Relaxed structures from a DFT study of the aqueous cleavage of the Si-N bond of Si(OH)3-NH2 (a cluster model of silicon nitride) by water; 4 further explicit waters

They can include metastable forms and fragments. Learned potentials proposed many of the starting structures.

The reactants' complex (15 H, 1 N, 8 O and 1 Si atoms, singlet), relaxed in B3LYP-D4 in a continuum of water:
25
pbc="F F F"
O 0.175 1.08 1.303
Si -1.252 1.248 0.516
O -2.187 2.012 1.631
O -1.982 -0.165 0.146
N -0.97 2.104 -0.957
O -0.486 -1.765 -1.417
O 0.353 -1.265 2.85
O 0.794 0.503 -2.457
O 1.363 -2.385 0.569
O 2.249 0.17 -0.118
H 0.976 0.799 0.77
H -3.12 2.168 1.42
H -1.487 -0.789 -0.455
H -0.518 3.017 -0.874
H -1.774 2.199 -1.58
H -0.008 -1.081 -1.935
H 0.175 -2.084 -0.761
H -0.54 -1.558 3.09
H 0.225 -0.388 2.422
H 0.168 1.147 -2.024
H 0.99 0.855 -3.339
H 1.848 -3.211 0.715
H 0.993 -2.118 1.448
H 2.102 -0.784 0.072
H 1.912 0.29 -1.034

The products' complex (15 H, 1 N, 8 O and 1 Si atoms, singlet), relaxed in B3LYP-D4 in a continuum of water:
25
pbc="F F F"
O -2.109 2.151 -1.971
Si -1.401 1.036 -0.972
O -0.271 0.134 -1.623
O -0.69 1.971 0.221
N 2.247 0.686 -1.027
O 0.18 0.343 2.313
O 2.146 -1.244 1.11
O -2.656 0.186 -0.316
O 0.18 -2.242 -0.606
O -1.601 -1.671 1.439
H -2.628 1.818 -2.717
H -0.019 -1.367 -1.072
H -1.239 2.664 0.618
H 2.38 1.657 -0.73
H 2.899 0.48 -1.79
H 0.216 0.812 3.159
H -0.082 1.014 1.64
H 1.532 -0.693 1.643
H 1.224 0.522 -1.337
H 1.542 -1.757 0.528
H -2.386 -0.521 0.322
H 0.138 -2.935 -1.28
H 2.429 0.046 -0.225
H -1.003 -2.058 0.76
H -1.026 -1.033 1.914

An intermediate (15 H, 1 N, 8 O and 1 Si atoms, singlet), relaxed in B3LYP-D4 in a continuum of water:
25
pbc="F F F"
O 0.222 -1.279 -2.193
Si -0.922 -0.72 -1.12
O -2.13 -1.736 -0.588
O -0.954 0.862 -0.711
N -2.041 -0.327 -2.656
O -0.105 1.826 1.517
O 2.63 -0.466 0.183
O 0.161 -1.25 0.326
O 2.418 2.042 1.082
O -0.659 -0.392 2.61
H 1.021 -1.686 -1.83
H -0.034 -0.58 3.327
H -0.602 1.228 0.182
H -1.596 0.347 -3.287
H -2.936 0.083 -2.373
H -0.453 0.572 2.291
H -0.598 2.618 1.773
H 2.625 0.478 0.516
H 3.217 -0.952 0.782
H -0.171 -1.001 1.261
H 1.136 -0.961 0.29
H 2.553 2.689 0.374
H 1.408 2.036 1.263
H -1.933 -2.27 0.194
H -2.256 -1.159 -3.214

An intermediate (15 H, 1 N, 8 O and 1 Si atoms, singlet), relaxed in B3LYP-D4 in a continuum of water:
25
pbc="F F F"
O 0.547 -2.085 -1.957
Si -0.51 -1.186 -1
O -1.666 -1.974 -0.069
O -0.691 0.433 -1.36
N -1.801 -1.484 -2.495
O -0.079 2.363 2.683
O 2.776 0.677 -0.054
O 0.572 -1.014 0.348
O 0.659 2.409 0.079
O -0.287 -0.339 2.784
H 1.391 -2.269 -1.52
H 0.303 -0.768 3.422
H -0.21 1.08 -0.799
H -1.448 -1.111 -3.381
H -2.699 -1.026 -2.317
H -0.178 1.38 2.788
H -0.963 2.727 2.843
H 2.126 1.42 -0.062
H 3.131 0.642 -0.955
H 0.056 -0.61 1.885
H 1.392 -0.502 0.177
H 0.621 3.308 -0.28
H 0.368 2.476 1.027
H -1.416 -2.072 0.861
H -1.996 -2.477 -2.646
